Relaxed structures from a DFT study of Ti substituting for Si at the coincidence interface of C54 TiSi2(001) with two sheets of graphene

They can include metastable forms and reference structures, such as a clean host or a free molecule. Learned potentials proposed many of the starting structures, and made any amorphous part.

A slab (C48Si42Ti21), relaxed in r2SCAN+rVV10 with the first 33 atoms held:
111
Lattice="7.103 4.1253 0 -7.1453 4.1253 0 0 0 32.85" pbc="T T F"
C 0.373 1.12 9.804
C -0.817 1.809 9.791
C 1.558 1.809 9.846
C -0.826 3.184 9.804
C 1.55 3.184 9.85
C 3.924 3.184 9.816
C -2.015 3.872 9.819
C 0.36 3.873 9.82
C 2.735 3.872 9.849
C 5.109 3.873 9.774
C -2.023 5.246 9.799
C 0.351 5.247 9.805
C 5.1 5.247 9.793
C -3.213 5.934 9.832
C -0.837 5.934 9.768
C -0.845 7.309 9.757
C 0.34 7.997 9.791
C -3.199 3.184 9.867
C -4.39 3.873 9.879
C -4.398 5.246 9.863
C 2.726 5.246 9.866
C 1.536 5.935 9.852
C 3.912 5.934 9.851
C 1.527 7.309 9.851
Ti 0.351 2.51 13.166
Si -1.908 3.836 13.214
Si 2.838 3.839 13.213
Si -4.543 5.298 13.215
Si 0.211 5.307 13.21
Si 4.976 5.291 13.208
Ti -2.051 6.631 13.166
Ti 2.7 6.632 13.16
Si 0.426 7.975 13.204
C 0.311 1.078 6.485
C -2.072 2.452 6.491
C 0.303 2.452 6.489
C 2.678 2.452 6.503
C -3.261 3.14 6.506
C -0.887 3.141 6.485
C 1.488 3.14 6.5
C 3.863 3.141 6.492
C -5.644 4.515 6.498
C -3.27 4.515 6.503
C -0.895 4.515 6.481
C 1.48 4.515 6.498
C 3.855 4.515 6.494
C 6.229 4.515 6.473
C -4.459 5.203 6.506
C -2.084 5.203 6.486
C 0.29 5.203 6.484
C 2.665 5.203 6.505
C 5.04 5.203 6.483
C -2.093 6.577 6.479
C 0.282 6.577 6.48
C 2.657 6.577 6.509
C -0.908 7.266 6.47
C 1.467 7.266 6.498
Si 1.555 1.844 15.323
Si -0.858 3.172 15.323
Si 3.891 3.173 15.323
Ti -3.225 4.57 15.273
Ti 1.524 4.571 15.278
Ti 6.274 4.568 15.286
Si -0.84 5.966 15.324
Si 3.909 5.964 15.315
Si 1.491 7.3 15.316
Si -0.796 1.823 17.447
Si -3.255 3.186 17.436
Ti -5.598 4.572 17.44
Ti -0.848 4.567 17.448
Ti 3.901 4.569 17.441
Si -3.194 5.951 17.446
Si 1.556 5.956 17.45
Si 1.495 3.19 17.454
Si -0.894 7.309 17.453
Si 0.331 1.119 19.568
Ti -2.027 2.512 19.553
Ti 2.729 2.511 19.57
Si -4.374 3.902 19.552
Si 0.374 3.902 19.586
Si 5.127 3.9 19.561
Si -2.073 5.235 19.569
Si 2.676 5.228 19.561
Ti 0.328 6.625 19.582
Ti 0.349 2.499 21.707
Si -1.985 3.906 21.694
Si 2.767 3.917 21.734
Si -4.433 5.218 21.683
Si 0.301 5.235 21.749
Si 5.032 5.229 21.672
Ti -2.036 6.631 21.683
Ti 2.689 6.63 21.655
Si 0.342 8.024 21.698
Si -3.144 1.994 23.732
Si 1.641 1.876 23.814
Si -5.527 3.258 23.784
Ti 6.261 4.591 23.821
Si -0.854 3.127 23.86
Si 3.937 3.094 23.885
Ti -3.188 4.609 23.867
Ti 1.538 4.579 23.917
Si -0.877 5.994 23.899
Si 3.609 4.747 25.637
Si 0.814 6.298 25.773
Si 1.269 2.995 25.903
Ti -0.957 4.43 25.973
Ti -5.646 4.604 25.966
Si -0.887 1.763 26.125
Si -3.369 3.244 26.078
Ti 5.655 3.285 26.134
Si -3.323 5.634 26.359
